Relaxed point defects in CsPt2Se3 (R-3m)

Each is one defect in a periodic cell, named by the atoms that it adds and removes. Nearby atoms may have rearranged, and its site needn't be the most stable one. Unless it was free, the lattice is the bulk crystal's, which may come from another functional.

Pt in place of one Cs atom (Cs7Pt17Se24, charge -3, atomic moments summing to 1.4 μB), relaxed in r2SCAN:
48
Lattice="-7.4476 -4.2998 7.219 0 8.5997 7.219 -7.4476 4.2998 -7.219" pbc="T T T"
Pt -8.824 5.103 -1.955
Se -12.881 1.093 -1.368
Se -1.945 1.101 -1.387
Se -9.368 1.122 -1.259
Se -5.491 1.122 -1.261
Se -11.107 4.337 -1.298
Se -9.259 7.506 -1.341
Se -5.671 7.533 -1.286
Se -7.413 10.665 -1.323
Se -3.746 4.241 -1.234
Pt -12.979 3.177 -0.062
Pt -7.426 0.002 0.02
Pt -9.295 3.214 0.03
Pt -5.61 3.232 0.008
Pt -7.436 6.442 0.007
Pt -3.718 6.427 -0.012
Pt -11.161 6.453 0.036
Pt -9.251 9.666 -0.039
Se -7.445 2.178 1.26
Se -9.214 5.337 1.333
Se -5.671 5.342 1.283
Cs -3.555 2.092 2.804
Cs -11.528 1.929 2.941
Cs -7.433 9.099 2.97
Cs -7.411 0.033 4.293
Cs -11.102 6.394 4.287
Cs -3.757 6.388 4.296
Se -9.203 3.244 5.935
Se -5.646 3.262 5.979
Se -7.415 6.421 5.996
Pt -9.289 -1.104 7.135
Pt -7.431 2.114 7.21
Pt -13.012 5.349 7.166
Pt -9.287 5.362 7.208
Pt -5.547 5.386 7.234
Pt -11.141 8.579 7.176
Pt -3.69 8.593 7.161
Se -7.431 -2.17 8.339
Se -11.159 4.32 8.428
Se -12.945 7.475 8.408
Se -1.883 7.521 8.409
Se -9.21 0.981 8.457
Se -5.663 0.964 8.479
Se -3.664 4.362 8.463
Se -9.387 7.47 8.49
Se -5.442 7.502 8.493
Cs -7.41 4.278 10.078
Pt -7.414 4.278 14.299

Pt in place of one Cs atom (Cs7Pt17Se24, charge -2, atomic moments summing to 0.7 μB), relaxed in r2SCAN:
48
Lattice="-7.4476 -4.2998 7.219 0 8.5997 7.219 -7.4476 4.2998 -7.219" pbc="T T T"
Pt -8.815 5.114 -1.959
Se -12.888 1.091 -1.361
Se -1.93 1.094 -1.37
Se -5.497 1.122 -1.255
Se -3.747 4.23 -1.259
Se -11.107 4.33 -1.324
Se -9.292 7.49 -1.313
Se -7.413 10.65 -1.316
Se -9.355 1.116 -1.248
Se -5.632 7.527 -1.247
Pt -12.97 3.178 -0.072
Pt -7.426 0.001 0.017
Pt -9.297 3.221 0.014
Pt -5.606 3.235 -0.006
Pt -7.43 6.439 0.012
Pt -3.718 6.425 -0.011
Pt -11.171 6.45 0.036
Pt -9.254 9.656 -0.032
Se -7.446 2.192 1.249
Se -9.252 5.347 1.306
Se -5.633 5.343 1.258
Cs -3.559 2.075 2.787
Cs -11.524 1.918 2.926
Cs -7.43 9.106 2.977
Cs -7.412 0.017 4.283
Cs -11.103 6.417 4.301
Cs -3.754 6.41 4.311
Se -9.237 3.237 5.961
Se -5.615 3.256 6.009
Se -7.419 6.406 6
Pt -9.293 -1.1 7.126
Pt -7.433 2.114 7.208
Pt -13.007 5.351 7.18
Pt -9.291 5.358 7.219
Pt -5.544 5.386 7.241
Pt -11.14 8.577 7.174
Pt -3.69 8.588 7.16
Se -7.429 -2.155 8.331
Se -9.247 0.991 8.427
Se -12.959 7.484 8.397
Se -1.88 7.512 8.401
Se -5.641 0.966 8.459
Se -11.158 4.331 8.453
Se -3.664 4.372 8.481
Se -9.381 7.471 8.484
Se -5.46 7.508 8.479
Cs -7.406 4.292 10.086
Pt -7.415 4.276 14.303

Pt in place of one Se atom (Cs8Pt17Se23, charge -2), loosely relaxed in r2SCAN:
48
Lattice="-7.4476 -4.2998 7.219 0 8.5997 7.219 -7.4476 4.2998 -7.219" pbc="T T T"
Cs -7.423 4.354 -3.019
Se -7.392 10.225 -1.673
Se -3.766 4.25 -1.316
Se -9.229 7.355 -1.267
Se -5.652 7.424 -1.327
Se -1.874 1.008 -1.241
Se -9.372 1.143 -1.177
Se -5.549 1.089 -1.232
Se -13.093 1.306 -0.966
Se -11.225 4.212 -1.043
Pt -9.229 9.545 -0.166
Pt -1.964 3.134 -0.126
Pt -7.453 -0.006 0.024
Pt -5.565 3.206 0.01
Pt -7.382 6.359 0.049
Pt -11.21 0.042 0.056
Pt -9.278 3.235 0.095
Pt -11.127 6.456 0.103
Se -7.402 2.182 1.298
Se -5.527 5.311 1.286
Se -9.212 5.342 1.361
Cs -7.4 8.662 2.837
Cs -3.676 2.062 2.854
Cs -11.193 2.165 2.918
Cs -3.528 6.402 4.267
Cs -7.412 -0.031 4.449
Cs -11.185 6.556 4.411
Se -9.219 3.202 5.989
Se -5.517 3.282 6.001
Se -7.41 6.396 5.977
Pt -13.026 5.26 7.09
Pt -11.064 2.101 7.247
Pt -7.371 2.252 7.225
Pt -9.279 5.352 7.198
Pt -5.523 5.4 7.23
Pt -3.724 8.526 7.183
Pt -0.02 8.583 7.231
Pt -5.693 -0.886 7.527
Se -1.851 7.346 8.29
Se -13.052 7.391 8.343
Se -11.16 4.329 8.422
Se -9.376 7.467 8.447
Pt -9.131 0.875 8.53
Se -3.623 4.41 8.461
Se -5.547 7.5 8.497
Se -5.63 1.282 8.656
Se -7.733 -1.334 8.859
Cs -7.437 4.294 10.199

Pt in place of one Se atom (Cs8Pt17Se23, charge -4), relaxed in r2SCAN:
48
Lattice="-7.4476 -4.2998 7.219 0 8.5997 7.219 -7.4476 4.2998 -7.219" pbc="T T T"
Cs -7.445 4.428 -3.032
Se -7.371 10.224 -1.654
Se -1.882 0.837 -1.35
Se -3.81 4.246 -1.295
Se -9.2 7.385 -1.309
Se -5.635 7.452 -1.317
Se -9.388 1.142 -1.169
Se -5.55 1.071 -1.23
Se -11.217 4.225 -1.073
Se -13.108 1.286 -0.981
Pt -2.107 2.952 -0.168
Pt -9.212 9.547 -0.137
Pt -7.468 -0.009 0.04
Pt -5.614 3.203 0.009
Pt -7.387 6.376 0.025
Pt -7.471 12.854 0.019
Pt -11.222 0.057 0.086
Pt -9.29 3.243 0.097
Pt -11.129 6.468 0.072
Se -7.428 2.172 1.32
Se -5.573 5.308 1.288
Se -9.223 5.366 1.352
Cs -3.701 2.104 2.828
Cs -11.227 2.237 2.945
Cs -7.34 8.612 2.851
Cs -3.256 6.241 4.09
Cs -11.182 6.562 4.432
Cs -7.53 0.068 4.602
Se -5.427 3.339 5.884
Se -7.45 6.4 5.989
Se -9.195 3.214 6.093
Pt -13.014 5.277 7.124
Pt -11.079 2.081 7.246
Pt -5.518 5.413 7.185
Pt -3.728 8.473 7.177
Pt -7.285 2.38 7.309
Pt -9.309 5.375 7.254
Pt -5.717 -0.893 7.484
Se -1.848 7.339 8.325
Pt -9.067 0.783 8.398
Se -3.633 4.412 8.443
Se -13.055 7.412 8.399
Se -11.169 4.326 8.484
Se -9.393 7.498 8.507
Se -5.567 7.485 8.518
Se -5.596 1.277 8.674
Se -7.782 -1.285 8.807
Cs -7.355 4.351 10.2

Pt in place of one Se atom (Cs8Pt17Se23, charge -1, atomic moments summing to 0.7 μB), loosely relaxed in r2SCAN:
48
Lattice="-7.4476 -4.2998 7.219 0 8.5997 7.219 -7.4476 4.2998 -7.219" pbc="T T T"
Cs -7.427 4.303 -2.878
Se -1.92 1.028 -1.308
Se -5.671 7.531 -1.25
Se -7.413 10.624 -1.282
Se -12.988 1.13 -1.214
Se -9.35 1.119 -1.21
Se -5.541 1.112 -1.224
Se -3.701 4.246 -1.218
Se -11.177 4.255 -1.179
Se -9.225 7.504 -1.203
Pt -11.171 0.008 0.017
Pt -7.441 0.009 0.026
Pt -1.875 3.13 -0.034
Pt -5.563 3.224 0.035
Pt -9.276 9.642 -0.002
Pt -5.564 9.637 0.002
Pt -13.053 3.239 0.051
Pt -9.311 3.225 0.056
Pt -7.413 6.418 0.066
Pt -11.156 6.453 0.061
Se -7.432 2.206 1.28
Se -9.244 5.335 1.312
Se -5.571 5.338 1.288
Cs -11.207 2.157 2.921
Cs -3.654 2.173 2.886
Cs -7.412 8.615 2.907
Cs -11.198 6.429 4.348
Cs -3.595 6.396 4.309
Cs -7.472 -0.017 4.39
Se -9.235 3.254 5.986
Se -5.556 3.289 5.985
Se -7.416 6.409 5.988
Pt -11.113 2.146 7.237
Pt -7.399 2.207 7.177
Pt -9.284 5.383 7.222
Pt -5.548 5.399 7.24
Pt -3.727 8.57 7.204
Se -12.992 7.477 8.449
Se -1.893 7.473 8.424
Se -7.481 -2.074 8.504
Pt -9.183 0.985 8.513
Se -5.68 1.068 8.505
Se -11.139 4.344 8.468
Se -3.694 4.371 8.498
Se -9.352 7.498 8.474
Se -5.539 7.514 8.5
Cs -7.45 4.237 10.099
Pt -7.454 4.296 14.415

Pt in place of one Se atom (Cs8Pt17Se23, charge -3, atomic moments summing to 0.7 μB), relaxed in r2SCAN:
48
Lattice="-7.4476 -4.2998 7.219 0 8.5997 7.219 -7.4476 4.2998 -7.219" pbc="T T T"
Cs -7.431 4.397 -3.028
Se -7.384 10.23 -1.659
Se -1.876 0.921 -1.289
Se -3.793 4.241 -1.301
Se -9.214 7.375 -1.293
Se -5.643 7.437 -1.327
Se -9.379 1.142 -1.174
Se -5.55 1.079 -1.229
Se -11.219 4.217 -1.061
Se -13.103 1.3 -0.96
Pt -9.224 9.55 -0.151
Pt -2.039 3.044 -0.13
Pt -7.458 -0.009 0.03
Pt -5.596 3.202 0.013
Pt -7.387 6.369 0.031
Pt -7.467 12.868 0.027
Pt -11.215 0.046 0.07
Pt -9.283 3.238 0.094
Pt -11.122 6.464 0.08
Se -7.42 2.172 1.313
Se -5.553 5.312 1.282
Se -9.217 5.354 1.353
Cs -3.686 2.089 2.849
Cs -7.377 8.642 2.838
Cs -11.205 2.191 2.932
Cs -3.424 6.329 4.203
Cs -11.186 6.556 4.417
Cs -7.465 -0.001 4.53
Se -5.456 3.316 5.927
Se -9.207 3.202 6.032
Se -7.424 6.395 5.979
Pt -13.017 5.268 7.104
Pt -11.073 2.087 7.242
Pt -9.293 5.359 7.216
Pt -5.516 5.406 7.206
Pt -3.729 8.497 7.183
Pt -7.318 2.32 7.254
Pt -5.702 -0.879 7.512
Se -1.853 7.343 8.313
Se -11.159 4.32 8.445
Se -13.049 7.397 8.376
Pt -9.099 0.842 8.465
Se -3.628 4.408 8.452
Se -9.378 7.477 8.467
Se -5.56 7.491 8.508
Se -5.601 1.291 8.662
Se -7.754 -1.278 8.848
Cs -7.421 4.299 10.196

Se in place of one Cs atom (Cs7Pt16Se25, charge +1, atomic moments summing to 1.5 μB), loosely relaxed in r2SCAN:
48
Lattice="-7.4476 -4.2998 7.219 0 8.5997 7.219 -7.4476 4.2998 -7.219" pbc="T T T"
Se -7.442 4.42 -1.562
Se -12.985 1.103 -1.259
Se -9.38 1.073 -1.27
Se -5.511 1.072 -1.272
Se -1.903 1.105 -1.259
Se -11.225 4.239 -1.288
Se -3.663 4.241 -1.289
Se -9.294 7.568 -1.303
Se -5.595 7.571 -1.3
Se -7.442 10.672 -1.277
Pt -9.262 3.266 -0.127
Pt -5.62 3.262 -0.124
Pt -7.445 6.408 -0.136
Pt -9.278 9.636 -0.015
Pt -5.606 9.639 -0.014
Se -7.443 2.191 1.212
Se -9.281 5.372 1.217
Se -5.608 5.371 1.217
Cs -11.417 1.986 2.901
Cs -3.496 2.003 2.896
Cs -7.442 8.96 2.974
Cs -7.445 0.005 4.29
Cs -11.154 6.436 4.291
Cs -3.731 6.44 4.289
Se -9.262 3.247 5.938
Se -5.63 3.251 5.942
Se -7.443 6.391 5.933
Pt -9.291 -1.081 7.202
Pt -5.601 -1.081 7.198
Pt -11.155 2.15 7.176
Pt -7.446 2.15 7.177
Pt -3.734 2.15 7.173
Pt -9.307 5.368 7.175
Pt -5.578 5.373 7.175
Pt -11.174 8.582 7.192
Pt -7.444 8.59 7.176
Pt -3.715 8.591 7.197
Se -7.445 -2.122 8.448
Se -9.254 1.049 8.423
Se -5.635 1.049 8.42
Se -11.162 4.348 8.43
Se -3.724 4.347 8.428
Se -12.993 7.473 8.408
Se -9.346 7.483 8.416
Se -5.541 7.487 8.418
Se -1.896 7.473 8.403
Cs -7.443 4.317 10.091
Pt -7.444 4.287 14.4

Se in place of one Cs atom (Cs7Pt16Se25, charge +3), loosely relaxed in r2SCAN:
48
Lattice="-7.4476 -4.2998 7.219 0 8.5997 7.219 -7.4476 4.2998 -7.219" pbc="T T T"
Se -7.444 4.285 -1.405
Se -12.965 1.129 -1.282
Se -9.353 1.074 -1.313
Se -5.537 1.074 -1.313
Se -1.925 1.129 -1.283
Se -11.196 4.262 -1.298
Se -3.691 4.263 -1.298
Se -9.28 7.561 -1.277
Se -5.608 7.563 -1.276
Se -7.444 10.658 -1.29
Pt -9.227 3.269 -0.162
Pt -5.66 3.269 -0.161
Pt -7.443 6.324 -0.136
Pt -11.146 0.058 -0.021
Pt -3.743 0.053 -0.025
Pt -12.999 3.227 -0.024
Pt -1.888 3.227 -0.025
Pt -9.272 9.631 -0.01
Pt -5.619 9.631 -0.006
Se -7.444 2.151 1.244
Se -9.297 5.342 1.25
Se -5.59 5.341 1.251
Cs -11.442 2.021 2.948
Cs -3.447 2.019 2.945
Cs -7.446 8.86 2.94
Cs -7.442 0.005 4.293
Cs -11.19 6.445 4.302
Cs -3.697 6.444 4.302
Se -7.445 6.383 5.945
Se -9.264 3.251 5.968
Se -5.627 3.25 5.966
Pt -7.445 2.148 7.192
Pt -11.162 2.15 7.188
Pt -3.728 2.15 7.188
Pt -9.319 5.379 7.182
Pt -5.57 5.379 7.179
Pt -7.445 8.588 7.158
Se -12.977 7.497 8.327
Se -1.912 7.496 8.325
Se -7.444 -2.099 8.375
Se -9.26 1.05 8.43
Se -5.629 1.051 8.429
Se -11.169 4.349 8.434
Se -3.721 4.349 8.433
Se -9.342 7.503 8.412
Se -5.548 7.501 8.411
Cs -7.444 4.322 10.087
Pt -7.445 4.299 14.354

Se in place of one Cs atom (Cs7Pt16Se25, charge -1), loosely relaxed in r2SCAN:
48
Lattice="-7.4476 -4.2998 7.219 0 8.5997 7.219 -7.4476 4.2998 -7.219" pbc="T T T"
Se -5.463 3.269 -3.892
Se -13.022 1.148 -1.327
Se -2.003 1.108 -1.267
Se -7.513 10.663 -1.303
Se -5.575 1.105 -1.151
Se -9.34 1.167 -1.21
Se -3.793 4.243 -1.201
Se -11.18 4.254 -1.2
Se -9.301 7.541 -1.189
Se -5.696 7.49 -1.225
Pt -11.19 0.059 -0.059
Pt -3.76 -0.019 0.033
Pt -1.91 3.22 -0.02
Pt -7.498 6.432 0.049
Pt -3.779 6.438 0.034
Pt -5.651 9.621 -0.033
Pt -7.485 0.013 0.06
Pt -5.626 3.228 0.068
Pt -9.32 3.259 0.051
Se -7.483 2.217 1.311
Se -5.679 5.347 1.289
Se -9.312 5.363 1.304
Cs -11.352 2.137 2.936
Cs -3.479 2.006 2.963
Cs -7.47 8.885 2.976
Cs -7.528 0.034 4.323
Cs -11.165 6.426 4.317
Cs -3.818 6.428 4.337
Se -9.321 3.263 6.004
Se -5.671 3.261 6.004
Se -7.502 6.414 6.013
Pt -5.627 -1.07 7.197
Pt -7.497 2.155 7.235
Pt -9.371 5.388 7.249
Pt -1.903 5.374 7.226
Pt -3.766 2.155 7.262
Pt -5.638 5.381 7.252
Se -13.019 7.502 8.241
Se -7.486 -2.119 8.418
Se -1.898 7.503 8.448
Se -9.304 1.028 8.467
Se -5.689 1.031 8.467
Se -11.246 4.356 8.474
Se -3.764 4.376 8.489
Se -9.441 7.527 8.468
Se -5.573 7.49 8.509
Cs -7.515 4.306 10.113
Pt -7.508 4.316 14.355

Se in place of one Cs atom (Cs7Pt16Se25, charge -3), loosely relaxed in r2SCAN:
48
Lattice="-7.4476 -4.2998 7.219 0 8.5997 7.219 -7.4476 4.2998 -7.219" pbc="T T T"
Se -7.335 4.027 -3.226
Se -12.948 1.139 -1.381
Se -1.953 1.146 -1.382
Se -7.447 10.662 -1.371
Se -9.31 1.199 -1.199
Se -5.59 1.197 -1.204
Se -11.093 4.254 -1.173
Se -3.806 4.256 -1.184
Se -9.225 7.503 -1.169
Se -5.675 7.502 -1.178
Pt -7.451 0.032 0.039
Pt -9.287 3.247 0.125
Pt -5.608 3.246 0.117
Pt -7.447 6.444 0.131
Pt -11.157 6.451 0.061
Pt -3.743 6.452 0.055
Se -7.445 2.2 1.347
Se -9.266 5.36 1.361
Se -5.628 5.358 1.353
Cs -11.948 1.701 3.045
Cs -7.453 9.244 3.002
Cs -2.825 1.63 3.073
Cs -7.442 0.076 4.289
Cs -11.124 6.4 4.301
Cs -3.776 6.394 4.297
Se -9.278 3.247 5.987
Se -5.62 3.247 5.989
Se -7.449 6.43 5.971
Pt -9.333 -1.058 7.139
Pt -5.569 -1.061 7.138
Pt -13.038 5.38 7.148
Pt -1.858 5.378 7.147
Pt -11.163 8.622 7.122
Pt -3.738 8.624 7.119
Pt -7.449 2.145 7.228
Pt -9.315 5.389 7.212
Pt -5.584 5.39 7.212
Se -7.446 -2.104 8.297
Se -13.026 7.529 8.316
Se -1.877 7.525 8.302
Se -9.398 7.514 8.443
Se -5.502 7.517 8.44
Se -9.252 1.015 8.464
Se -5.65 1.012 8.466
Se -11.191 4.401 8.465
Se -3.708 4.401 8.465
Cs -7.455 4.329 10.068
Pt -7.449 4.319 14.248

Se in place of one Cs atom (Cs7Pt16Se25, charge +2, atomic moments summing to 0.8 μB), relaxed in r2SCAN:
48
Lattice="-7.4476 -4.2998 7.219 0 8.5997 7.219 -7.4476 4.2998 -7.219" pbc="T T T"
Se -7.567 4.358 -1.488
Se -12.962 1.117 -1.261
Se -9.351 1.075 -1.298
Se -5.511 1.077 -1.287
Se -1.889 1.115 -1.261
Se -3.668 4.222 -1.264
Se -11.218 4.26 -1.303
Se -9.302 7.575 -1.306
Se -5.606 7.558 -1.293
Se -7.439 10.669 -1.284
Pt -5.68 3.28 -0.163
Pt -7.465 6.373 -0.151
Pt -9.257 3.262 -0.142
Pt -11.142 0.036 -0.013
Pt -12.997 3.214 0.002
Pt -9.276 9.641 -0.021
Pt -5.604 9.631 -0.022
Se -7.463 2.171 1.229
Se -9.305 5.362 1.235
Se -5.622 5.367 1.218
Cs -3.531 2.038 2.874
Cs -11.428 1.963 2.966
Cs -7.428 8.929 2.952
Cs -7.445 -0.011 4.296
Cs -11.17 6.446 4.299
Cs -3.724 6.448 4.291
Se -9.26 3.243 5.95
Se -7.437 6.389 5.933
Se -5.632 3.253 5.951
Pt -9.281 -1.08 7.213
Pt -11.157 2.143 7.182
Pt -7.443 2.154 7.19
Pt -3.736 2.156 7.174
Pt -9.304 5.37 7.173
Pt -5.576 5.374 7.18
Pt -7.435 8.589 7.165
Pt -3.708 8.609 7.187
Se -7.416 -2.12 8.435
Se -9.252 1.051 8.431
Se -5.627 1.053 8.432
Se -11.16 4.345 8.421
Se -3.719 4.35 8.427
Se -12.962 7.477 8.364
Se -9.331 7.487 8.414
Se -5.532 7.497 8.406
Se -1.889 7.484 8.381
Cs -7.443 4.317 10.09
Pt -7.428 4.29 14.389

Se in place of one Cs atom (Cs7Pt16Se25, charge -2, atomic moments summing to 0.8 μB), loosely relaxed in r2SCAN:
48
Lattice="-7.4476 -4.2998 7.219 0 8.5997 7.219 -7.4476 4.2998 -7.219" pbc="T T T"
Se -5.183 2.956 -3.862
Se -12.984 1.129 -1.359
Se -2.109 1.188 -1.381
Se -7.496 10.665 -1.334
Se -9.322 1.191 -1.232
Se -5.595 1.153 -1.157
Se -11.165 4.26 -1.205
Se -3.831 4.283 -1.162
Se -9.295 7.523 -1.192
Se -5.693 7.482 -1.201
Pt -5.632 9.647 -0.054
Pt -3.774 0.014 -0.005
Pt -1.938 3.244 -0.034
Pt -7.49 0.028 0.074
Pt -5.652 3.249 0.109
Pt -9.325 3.261 0.069
Pt -7.502 6.437 0.081
Pt -3.786 6.458 0.086
Se -7.502 2.213 1.342
Se -9.322 5.363 1.324
Se -5.689 5.364 1.344
Cs -11.48 2.009 2.947
Cs -3.462 1.988 2.941
Cs -7.489 8.902 2.953
Cs -7.534 0.005 4.331
Cs -11.173 6.421 4.333
Cs -3.809 6.491 4.349
Se -9.332 3.265 6.04
Se -5.677 3.257 6.011
Se -7.506 6.427 6.031
Pt -11.15 8.647 7.137
Pt -5.618 -1.075 7.168
Pt -1.9 5.374 7.192
Pt -7.498 2.151 7.255
Pt -3.765 2.153 7.266
Pt -9.371 5.396 7.28
Pt -5.632 5.385 7.252
Se -7.504 -2.132 8.343
Se -12.982 7.512 8.258
Se -1.921 7.522 8.385
Se -9.303 1.028 8.5
Se -5.686 1.013 8.469
Se -11.254 4.385 8.509
Se -3.752 4.383 8.483
Se -9.438 7.535 8.498
Se -5.552 7.502 8.505
Cs -7.519 4.336 10.135
Pt -7.538 4.33 14.262

Se in place of one Cs atom (Cs7Pt16Se25, charge -4, atomic moments summing to 2.1 μB), loosely relaxed in r2SCAN:
48
Lattice="-7.4476 -4.2998 7.219 0 8.5997 7.219 -7.4476 4.2998 -7.219" pbc="T T T"
Se -7.301 4.112 -3.046
Se -12.893 1.157 -1.411
Se -2.002 1.154 -1.406
Se -7.45 10.67 -1.362
Se -9.372 1.176 -1.234
Se -5.529 1.173 -1.231
Se -11.12 4.275 -1.173
Se -3.775 4.276 -1.174
Se -9.192 7.516 -1.214
Se -5.703 7.519 -1.217
Pt -7.451 0.027 0.033
Pt -11.157 6.447 0.048
Pt -3.741 6.449 0.048
Pt -9.293 3.243 0.086
Pt -5.613 3.249 0.077
Pt -7.447 6.424 0.09
Se -7.449 2.183 1.302
Se -9.222 5.339 1.371
Se -5.671 5.34 1.368
Cs -2.964 1.714 3.035
Cs -11.787 1.8 3.013
Cs -7.457 9.163 2.991
Cs -7.44 0.093 4.289
Cs -11.122 6.396 4.289
Cs -3.786 6.382 4.284
Se -9.237 3.265 5.962
Se -5.664 3.26 5.958
Se -7.453 6.443 5.995
Pt -9.317 -1.06 7.148
Pt -5.577 -1.064 7.148
Pt -13.039 5.375 7.147
Pt -1.871 5.376 7.136
Pt -11.17 8.626 7.15
Pt -3.736 8.607 7.133
Pt -7.45 2.145 7.233
Pt -9.324 5.392 7.224
Pt -5.581 5.388 7.22
Se -7.443 -2.148 8.293
Se -12.992 7.515 8.348
Se -1.925 7.498 8.34
Se -3.705 4.366 8.45
Se -9.216 1.007 8.5
Se -5.686 1.006 8.502
Se -11.2 4.37 8.456
Se -9.436 7.51 8.489
Se -5.466 7.505 8.485
Cs -7.454 4.346 10.091
Pt -7.452 4.305 14.249

One Cs vacancy (Cs15Pt32Se48, charge -1), relaxed in r2SCAN:
95
Lattice="-7.4476 -12.8995 0 -14.8951 0 0 -7.4476 -4.2998 -14.4381" pbc="T T T"
Pt -24.202 -13.973 -14.406
Pt -20.478 -13.975 -14.405
Pt -26.061 -10.752 -14.423
Pt -18.62 -10.752 -14.43
Pt -22.342 -10.748 -14.404
Pt -14.892 -4.296 -14.429
Se -22.342 -15.003 -13.167
Se -14.896 -15.008 -13.231
Se -16.709 -11.862 -13.196
Se -13.08 -11.859 -13.195
Se -24.16 -11.85 -13.16
Se -20.52 -11.848 -13.171
Se -18.628 -8.542 -13.197
Se -11.165 -8.54 -13.194
Se -20.441 -5.396 -13.23
Se -16.81 -5.395 -13.199
Se -12.976 -5.399 -13.196
Se -9.344 -5.393 -13.234
Cs -26.312 -15.191 -11.475
Cs -18.371 -15.189 -11.477
Cs -14.892 -8.596 -11.537
Cs -22.339 -8.296 -11.471
Cs -18.645 -10.764 -10.099
Cs -11.153 -10.762 -10.1
Cs -14.897 -4.277 -10.098
Se -24.168 -13.952 -8.464
Se -20.517 -13.952 -8.469
Se -22.342 -10.79 -8.466
Se -14.895 -10.807 -8.453
Se -16.809 -7.493 -8.454
Se -16.71 -13.947 -8.433
Se -13.086 -13.946 -8.437
Se -20.433 -7.493 -8.43
Se -12.982 -7.494 -8.449
Se -9.359 -7.489 -8.433
Se -18.622 -4.357 -8.433
Se -11.167 -4.356 -8.432
Pt -22.344 -15.043 -7.218
Pt -24.202 -11.825 -7.218
Pt -20.485 -11.825 -7.22
Pt -16.755 -11.827 -7.196
Pt -13.037 -11.827 -7.197
Pt -18.622 -8.595 -7.196
Pt -14.895 -8.598 -7.216
Pt -11.171 -8.595 -7.196
Pt -7.448 -8.596 -7.198
Pt -16.762 -5.373 -7.197
Pt -13.03 -5.374 -7.196
Pt -9.307 -5.37 -7.199
Pt -5.588 -5.374 -7.2
Pt -11.17 -2.15 -7.198
Pt -3.727 -2.15 -7.199
Pt -7.45 -2.149 -7.203
Se -18.628 -12.84 -5.962
Se -11.168 -12.841 -5.964
Se -20.435 -9.709 -5.959
Se -16.795 -9.694 -5.962
Se -12.997 -9.697 -5.956
Se -9.358 -9.707 -5.965
Se -14.898 -6.405 -5.96
Se -7.449 -6.392 -5.958
Se -9.26 -3.25 -5.956
Se -5.64 -3.251 -5.966
Se -16.706 -3.248 -5.96
Se -13.088 -3.246 -5.965
Cs -22.34 -12.896 -4.347
Cs -14.893 -12.899 -4.333
Cs -18.618 -6.445 -4.331
Cs -11.166 -6.444 -4.334
Cs -14.901 -8.599 -2.863
Cs -7.449 -8.602 -2.902
Cs -11.173 -2.152 -2.902
Cs -3.726 -2.154 -2.902
Se -20.424 -11.792 -1.276
Se -9.36 -11.794 -1.282
Se -14.893 -2.212 -1.278
Se -16.785 -11.781 -1.24
Se -12.999 -11.785 -1.236
Se -18.596 -8.645 -1.233
Se -11.188 -8.648 -1.239
Se -16.706 -5.369 -1.231
Se -13.084 -5.368 -1.24
Se -5.625 -5.352 -1.244
Se -9.263 -5.35 -1.239
Se -7.445 -2.2 -1.242
Pt -22.34 -12.899 -0.044
Pt -18.617 -12.898 -0.026
Pt -11.168 -12.9 -0.027
Pt -20.48 -9.674 -0.022
Pt -9.306 -9.676 -0.027
Pt -7.444 -6.455 0
Pt -16.756 -3.224 -0.022
Pt -13.032 -3.224 -0.025
Pt -9.312 -3.222 0.001
Pt -5.582 -3.225 0
